Relaxed structures from a DFT study of a Si vacancy near the interface of HfO2/SiO2 on Si0.75Ge0.25(001) strained to Si

They can include metastable forms and reference structures, such as a clean host or a free molecule. Learned potentials proposed many of the starting structures, and made any amorphous part.

A periodic cell (Ge44H8Hf66O260Si199, charge -1, net moment 1 μB), relaxed in HSE06:
577
Lattice="10.8885 10.8885 0 -10.8885 10.8885 0 1.0626 -0.3853 38.1647" pbc="T T T"
O -2.579 8.128 0.135
O -8.056 13.646 0.091
O 2.837 13.647 0.086
O -2.58 19.02 0.14
Si -1.42 9.265 0.213
Si -6.855 14.742 0.24
Si 4.038 14.744 0.235
Si -1.419 20.155 0.215
Si 1.587 1.741 0.341
Si 1.989 7.059 0.303
Si -6.829 9.386 0.291
Si 4.059 9.386 0.288
Si 1.592 12.63 0.338
Si 1.992 17.949 0.303
Si -3.69 6.981 0.409
Si -3.689 17.872 0.414
Si -1.764 3.56 0.498
Si -3.404 12.682 0.512
Si 7.486 12.683 0.505
Si -1.764 14.448 0.506
Si 0.236 8.136 1.511
Si 0.239 19.026 1.512
Si 3.049 5.499 1.647
Ge -5.309 8.178 1.638
Ge 5.577 8.182 1.64
Ge -8.073 10.94 1.554
Si -2.39 10.928 1.648
Ge 2.819 10.941 1.553
Si 8.496 10.933 1.647
Si -5.226 13.659 1.627
Si 5.665 13.659 1.621
Si 3.056 16.387 1.645
Ge -2.595 5.382 1.737
Ge -2.594 16.273 1.744
Ge 0.051 2.755 1.771
Ge 0.057 13.641 1.769
Si -6.608 12.255 2.944
Si 4.286 12.259 2.94
Ge 1.535 4.212 3.007
Si -1.089 6.78 2.957
Si -9.384 9.523 2.98
Si 1.505 9.524 2.974
Ge -3.886 9.606 2.982
Ge 7.001 9.614 2.983
Ge 1.542 15.099 3.003
Si -1.085 17.673 2.961
Si -3.988 4.093 3.137
Si -6.563 6.798 3.112
Si 4.319 6.803 3.111
Si -3.989 14.983 3.142
Si -1.14 1.293 3.179
Si -1.132 12.176 3.175
Ge -2.497 8.142 4.348
Ge -2.496 19.042 4.347
Si -2.563 2.718 4.431
Si 0.175 5.507 4.443
Si -7.989 8.196 4.369
Si 2.894 8.202 4.371
Si -5.293 10.925 4.38
Si 5.595 10.934 4.383
Ge -7.974 13.618 4.357
Si -2.555 13.599 4.422
Ge 2.924 13.618 4.357
Si 0.185 16.393 4.439
Si -5.249 5.467 4.52
Si 5.631 5.474 4.517
Si -10.649 10.845 4.474
Si 0.247 10.84 4.474
Si 1.541 6.859 5.749
Si -3.928 12.253 5.744
Si 1.554 17.741 5.75
Si 1.567 1.367 5.805
Si -1.181 4.099 5.788
Si 4.239 4.103 5.777
Si -3.86 6.819 5.832
Si 7.025 6.83 5.82
Si -6.621 9.543 5.768
Si -1.161 9.509 5.764
Si 9.724 9.521 5.771
Si 4.264 9.554 5.768
Si 1.579 12.253 5.802
Si 6.954 12.263 5.758
Si -1.171 14.982 5.774
Si 4.247 14.989 5.784
Ge 2.877 5.479 7.145
Ge -2.548 10.878 7.118
Ge 8.333 10.892 7.133
Ge -5.291 13.606 7.133
Si 0.2 13.619 7.148
Si 0.185 2.735 7.16
Si -2.495 5.472 7.199
Si -5.25 8.185 7.163
Ge 0.163 8.153 7.178
Si 5.637 8.201 7.154
Si -7.944 10.927 7.161
Si 2.946 10.93 7.178
Ge 5.587 13.604 7.163
Si -2.498 16.357 7.163
Ge 2.893 16.365 7.156
Ge 0.168 19.04 7.162
Si -1.173 1.368 8.522
Si 1.518 4.109 8.54
Si -6.595 6.818 8.544
Si 4.292 6.82 8.51
Si -3.899 9.529 8.546
Ge -9.341 9.57 8.542
Si -1.163 12.247 8.491
Ge -3.907 15.004 8.528
Si 1.528 14.992 8.539
Ge -3.915 4.115 8.562
Si -1.174 6.811 8.622
Si 6.983 9.538 8.556
Ge 1.544 9.574 8.557
Si -6.616 12.257 8.567
Si 4.263 12.256 8.61
Si -1.18 17.69 8.578
Si 2.932 2.798 9.877
Si 5.599 5.479 9.902
Ge 2.945 8.163 9.944
Si 8.338 8.178 9.919
Si -5.216 10.913 9.905
Si 0.119 10.906 9.916
Si 5.664 10.903 9.949
Si 11.013 10.893 9.909
Ge -2.53 13.567 9.91
Si 2.904 13.68 9.923
Si 0.191 16.338 9.924
Si -5.288 5.472 9.955
Si 0.21 5.456 9.966
Ge -7.952 8.175 9.962
Si -2.549 8.206 9.957
Ge 8.336 13.57 9.966
Si 1.544 1.399 11.109
Si 6.989 6.789 11.234
Si 1.494 12.299 11.17
Si -1.226 15.026 11.228
Si -1.204 4.12 11.272
Si 4.318 4.096 11.316
Si -3.933 6.842 11.281
Si 4.342 9.535 11.292
Si 9.667 9.536 11.333
Si -6.531 9.571 11.273
Si 1.519 17.698 11.327
Si 1.584 6.8 11.361
Si -1.222 9.583 11.374
Si -3.924 12.247 11.351
Si 6.978 12.205 11.424
Si 4.273 15.006 11.368
Ge 0.159 2.666 12.518
Ge -7.928 11.021 12.498
Ge 2.914 10.975 12.505
Ge 0.093 13.595 12.558
Ge -2.78 16.134 12.643
Ge -2.585 5.479 12.677
Si 3.037 5.508 12.716
Ge 5.671 8.127 12.701
Ge -5.226 8.207 12.749
Si 0.187 8.19 12.669
Si -5.102 13.748 12.703
Si 2.941 16.439 12.711
Si 0.125 19.04 12.682
Si 8.316 10.816 12.825
Si -2.596 10.934 12.808
Si 5.625 13.611 12.768
Si -9.289 9.597 13.827
Ge 1.56 4.077 13.859
Si 1.588 9.603 13.894
Ge 1.513 14.997 13.898
Si -1.332 17.643 13.945
Si 9.75 12.218 14.031
Si -6.531 12.308 13.993
Si -1.175 6.858 14.055
Si 4.246 12.201 14.07
Si -1.326 12.421 14.112
Si 6.952 14.998 14.146
Si 4.435 6.75 14.23
Si -6.688 6.942 14.188
Ge 6.994 9.408 14.342
Ge -3.881 9.552 14.342
Si 0.542 0.213 15.242
Si 2.67 2.506 15.18
Si 0.007 5.216 15.19
Si 2.598 13.401 15.216
Si -0.055 16.173 15.189
Si -2.197 2.976 15.291
Si 3.269 8.692 15.323
Si -7.682 8.818 15.328
Si 0.431 11.144 15.296
Si -5.07 5.776 15.435
Si 5.035 10.377 15.36
Si -5.873 10.476 15.351
Si -2.426 14.177 15.444
O -3.726 15.218 15.4
Si 6.354 5.777 15.56
Si 8.056 7.561 15.587
Si -2.66 7.845 15.614
O 1.613 1.366 15.689
O 1.493 12.31 15.719
O -1.092 4.108 15.759
O -1.124 15.088 15.85
O -3.846 6.762 15.875
H 0.757 5.827 16.308
H 0.692 16.866 16.264
O 3.092 3.306 16.534
O 8.172 13.093 16.64
O 3.063 14.167 16.572
O 0.281 10.281 16.698
O -2.781 13.19 16.699
O 0.241 21.201 16.653
O 2.459 8.65 16.794
H 5.278 10.796 16.772
H -5.634 10.891 16.764
O 2.408 19.592 16.799
O 5.126 16.288 16.866
O 5.513 5.638 16.972
O -2.009 8.067 17.117
O -2.19 18.714 17.118
Si 1.267 9.38 17.639
Si 1.195 20.308 17.627
Si 2.633 3.442 18.071
Si 7.884 13.609 18.14
Si 2.607 14.255 18.113
O 6.498 14.441 18.062
O 1.102 4.023 18.204
O -0.84 5.925 18.171
Si -3.027 13.622 18.231
O 1.092 14.859 18.247
O -0.803 16.784 18.231
Si 5.398 4.762 18.314
Si -1.101 7.512 18.345
O 0.321 8.274 18.349
O -4.409 14.458 18.281
Si 5.328 15.533 18.266
Si -1.173 18.352 18.337
O 0.198 19.213 18.287
O -1.635 3.474 18.617
O 3.856 4.355 18.664
O -1.638 14.344 18.71
Si -0.361 4.498 18.784
O -9.004 10.334 18.784
O 1.961 10.264 18.81
O 2.686 12.785 18.752
O -8.176 12.878 18.765
O 3.847 15.086 18.779
Si -0.352 15.356 18.843
O -3.382 12.34 19.119
O 7.492 12.394 19.112
O -4.944 5.567 19.451
O 5.932 5.665 19.546
Si -8.834 11.7 19.641
Si 2.062 11.631 19.669
O -1.861 7.754 19.791
O -1.902 18.616 19.799
O 0.565 1.337 20.044
O 0.56 12.14 20.049
O -4.213 10.054 20.144
O 6.688 10.075 20.134
O -0.157 4.704 20.365
Si -3.343 11.41 20.418
Si 7.55 11.439 20.398
O -0.126 15.578 20.419
O -1.756 11.116 20.647
O 9.144 11.151 20.602
Si -4.506 5.177 20.96
O 2.919 11.448 21.023
O -7.975 11.473 20.99
Si -4.503 16.082 21.022
Si -0.486 1.045 21.206
O -3.063 4.527 21.244
Si -0.489 11.905 21.226
O -3.062 15.421 21.277
Si -1.687 7.982 21.386
Hf 6.014 8.789 21.449
Si -1.695 18.861 21.389
Hf -4.889 8.778 21.46
O -5.607 15.036 21.621
O 5.278 15.045 21.6
O -4.512 6.646 21.668
O 6.378 6.652 21.749
O 3.258 5.758 21.841
O -0.528 8.934 21.795
O -3.82 12.087 21.796
O 7.081 12.096 21.79
O 3.245 16.642 21.837
O -0.533 19.823 21.772
Hf -1.168 4.464 21.971
O -6.736 8.221 22.043
Hf -1.169 15.342 22.002
O -0.856 2.411 22.071
O 4.173 8.224 22.067
O -0.851 13.285 22.074
O -1.569 6.565 22.227
O -3.035 8.544 22.207
O 7.856 8.555 22.214
O 2.846 3.15 22.326
O 1.573 7.706 22.314
O 2.851 14.031 22.333
O -1.569 17.456 22.25
O 1.56 18.591 22.312
Si 3.886 4.365 22.366
Si 3.886 15.252 22.356
O 0.176 0.279 22.476
Si 3.029 7.187 22.542
O 0.182 11.161 22.502
Si 3.018 18.073 22.535
O -5.473 10.247 22.736
O 5.439 10.241 22.735
Hf -7.763 11.921 22.899
Hf 3.128 11.919 22.928
O 0.39 4.803 23.309
Hf 0.71 9.231 23.296
O 0.389 15.69 23.329
Hf 0.7 20.121 23.282
O -8.29 9.962 23.433
Hf -3.309 6.625 23.485
O 2.608 9.954 23.45
Hf -3.304 17.52 23.522
Hf -4.313 11.729 23.68
Hf 6.585 11.732 23.676
O -6.011 12.805 23.725
O 4.889 12.808 23.727
O 1.592 1.815 23.88
O 1.59 12.707 23.892
O 3.839 4.587 24.021
O -4.418 5.001 23.99
O 3.842 15.481 24.012
O -4.416 15.886 24.006
Hf -0.448 1.54 24.1
O -2.033 4.86 24.108
Hf -0.449 12.426 24.116
O -2.032 15.754 24.135
O 3.354 7.2 24.215
O -5.008 7.601 24.207
O -2.481 12.866 24.172
O 8.409 12.863 24.167
O 3.349 18.096 24.208
Hf 1.84 3.824 24.337
O 5.886 7.599 24.259
Hf -6.446 9.193 24.288
Hf 4.458 9.184 24.29
Hf 1.846 14.714 24.346
O 0.578 7.822 24.825
O 0.584 18.714 24.821
Hf -0.463 6.028 24.889
O -2.16 7.433 24.943
O -0.246 10.604 24.898
O 10.64 10.606 24.885
Hf -0.459 16.921 24.904
O -2.146 18.336 24.968
O -4.665 10.146 25.051
O 6.226 10.154 25.054
Hf 5.042 5.904 25.166
O -7.173 11.2 25.24
O 3.715 11.214 25.237
Hf -3.389 14.487 25.188
Hf 7.502 14.49 25.176
Hf 5.043 16.801 25.151
O 0.115 3.055 25.416
O 0.117 13.944 25.427
O 1.374 5.476 25.62
O 1.379 16.367 25.629
O -4.322 12.558 25.683
O 6.574 12.562 25.684
Hf -6.36 13.064 25.856
Hf 4.538 13.068 25.862
O 2.709 2.999 26.055
O 2.717 13.889 26.06
O -5.308 14.881 26.109
O 5.587 14.89 26.096
Hf 2.157 7.309 26.175
O -7.178 8.765 26.191
O 3.708 8.768 26.189
Hf 2.16 18.2 26.174
O -4.191 6.265 26.491
O 6.705 6.252 26.503
O 3.752 6.018 26.679
O -2.28 9.759 26.681
O 8.613 9.763 26.69
O 3.758 16.907 26.672
O -1.102 5.991 26.766
O -1.096 16.877 26.781
Hf -2.586 7.572 26.941
Hf 10.533 10.424 26.944
Hf -4.061 10.637 26.912
Hf 6.83 10.639 26.914
O 1.46 0.765 27.018
Hf 8.303 7.574 26.959
O 1.283 9.112 27.037
Hf -0.36 10.417 26.952
O 1.458 11.652 27.022
O 1.281 20.001 27.037
O -2.901 3.748 27.072
Hf -7.866 10.462 27.077
Hf 3.023 10.464 27.073
O -2.903 14.63 27.083
O -0.956 1.45 27.205
O -0.96 12.333 27.207
Hf 0.938 2.703 27.319
Hf 0.937 13.589 27.325
O -6.2 11.789 27.512
O 4.695 11.784 27.51
O -4.387 8.82 27.723
O 6.505 8.819 27.724
Hf -4.378 4.911 28.056
Hf -4.376 15.796 28.071
O 1.941 6.892 28.231
O -0.912 7.927 28.18
O 1.947 17.785 28.231
O -0.917 18.812 28.196
O -3.63 12.019 28.342
O 7.261 12.023 28.342
O -0.501 3.907 28.36
O -0.502 14.788 28.368
O 2.241 3.776 28.481
Hf -2.015 13.373 28.546
Hf 8.874 13.38 28.54
O 2.239 14.666 28.484
O 4.907 14.566 28.632
Hf 3.38 5.459 28.66
O -2.863 6.166 28.705
O -5.983 14.572 28.652
Hf 3.38 16.348 28.655
O -2.862 17.049 28.72
Hf -0.931 5.85 28.906
Hf -0.93 16.732 28.917
O -5.67 6.391 29.008
O 5.216 6.394 29.012
O -8.117 9.708 29.041
O 2.773 9.708 29.038
O -0.267 10.318 29.032
O 10.624 10.32 29.025
Hf 0.833 8.501 29.139
Hf 0.83 19.388 29.139
Hf -5.296 12.762 29.363
Hf 5.594 12.764 29.36
O 0.919 1.859 29.518
O 0.92 12.745 29.522
Hf -5.122 8.328 29.551
Hf 5.765 8.331 29.553
O -3.591 14.338 29.575
O 7.297 14.345 29.568
O -5.485 10.48 29.812
O 5.404 10.48 29.812
O -7.161 12.389 30.06
O 3.729 12.39 30.056
O 0.174 6.927 30.272
O 0.183 17.81 30.276
Hf 2.353 2.961 30.363
O -1.622 12.746 30.434
O 9.266 12.75 30.427
Hf 2.354 13.85 30.365
O 2.885 5.097 30.54
O -3.51 8.21 30.533
O 7.377 8.209 30.533
O 2.894 15.983 30.538
Hf -7.278 10.36 30.687
Hf 3.61 10.361 30.686
Hf 0.003 11.361 30.746
Hf 10.89 11.363 30.741
O -1.347 4.637 30.912
O -1.347 15.524 30.917
O 0.9 9.346 31.047
O 0.892 20.235 31.046
O -6.474 8.476 31.059
O 4.412 8.477 31.059
O -5.036 13.37 31.408
O 5.851 13.376 31.402
Hf -2.962 14.114 31.565
Hf 7.927 14.118 31.558
O 1.942 0.833 31.759
O 1.06 3.671 31.825
O 1.946 11.722 31.76
O 1.061 14.563 31.825
Si -0.308 4.481 32.127
Si -3.175 8.396 32.099
Si 7.713 8.396 32.099
Si -0.308 15.37 32.133
O 3.508 3.376 32.22
O -3.818 4.912 32.238
O 3.507 14.263 32.222
O -3.819 15.798 32.243
Hf 0.271 7.852 32.305
Hf 0.271 18.74 32.306
O 2.396 7.202 32.421
O -1.718 7.831 32.354
O -1.009 10.972 32.44
O 9.877 10.975 32.434
O 2.397 18.091 32.42
O -1.718 18.719 32.353
O -3.42 9.938 32.485
O 7.467 9.938 32.482
Hf 2.514 5.174 32.62
Hf 2.515 16.064 32.619
Si -6.062 13.474 32.674
Si 4.828 13.476 32.672
O 0.351 5.797 32.773
O -3.075 12.579 32.795
O 7.81 12.581 32.787
O 0.351 16.686 32.778
O -4.382 7.578 32.911
O 6.507 7.577 32.912
O -7.679 9.828 32.86
O 3.212 9.829 32.862
O -6.643 11.994 33.034
O 4.251 11.994 33.032
O 4.731 5.942 33.102
Hf -6.834 7.941 33.125
Hf 4.054 7.941 33.126
Si -2.477 11.122 33.091
Si 8.41 11.124 33.085
O 4.731 16.83 33.099
O -1.121 3.572 33.233
Si -4.511 5.929 33.248
Si -8.151 11.35 33.15
Si 2.742 11.351 33.15
O -1.12 14.46 33.237
Si 6.378 5.928 33.251
O -5.466 14.186 34.012
O 5.426 14.188 34.009
O 0.291 8.705 34.094
O 0.29 19.594 34.095
O 1.913 0.771 34.462
O 1.915 11.663 34.461
O 2.441 5.189 34.578
O 2.443 16.079 34.577
O -3.703 5.83 34.658
O -2.627 10.94 34.712
O 8.26 10.942 34.706
O -3.704 16.72 34.662
Si -0.91 3.416 34.894
Si -0.91 14.305 34.899
O 3.417 7.596 34.977
O 3.418 18.485 34.977
O 0.616 2.868 35.23
O 0.617 13.758 35.234
O -1.265 4.892 35.431
O -1.63 7.446 35.4
O -2.097 13.369 35.424
O 8.789 13.371 35.42
O -1.266 15.78 35.435
O -1.629 18.334 35.403
O 3.48 2.513 35.487
Si -0.137 8.123 35.528
O 3.481 13.405 35.484
Si -5.785 13.661 35.541
Si 5.105 13.664 35.537
Si -0.137 19.011 35.529
Si 1.948 1.939 35.597
Si -2.406 6.045 35.623
Si 2.439 6.437 35.602
Si 1.951 12.829 35.596
Si -2.407 16.934 35.627
Si 2.44 17.326 35.602
Si -3.088 12.111 35.724
Si 7.8 12.112 35.719
O -4.698 12.437 35.66
O 6.19 12.438 35.657
O 0.933 6.966 35.872
O 0.934 17.855 35.872
O -0.081 9.188 36.779
O -5.456 14.648 36.795
O 5.435 14.651 36.791
O -0.081 20.077 36.781
O 1.862 12.129 37.048
O 1.858 1.241 37.05
O 2.834 5.864 37.07
O -3.03 5.978 37.116
O 2.836 16.752 37.071
O -3.029 16.869 37.121
H -5.119 9.576 37.247
H 5.766 9.573 37.242
O -2.784 11.653 37.229
O 8.106 11.652 37.223
H -0.214 3.607 37.341
H -0.219 14.493 37.345
O -6.879 7.906 37.978
O 4.006 7.905 37.981
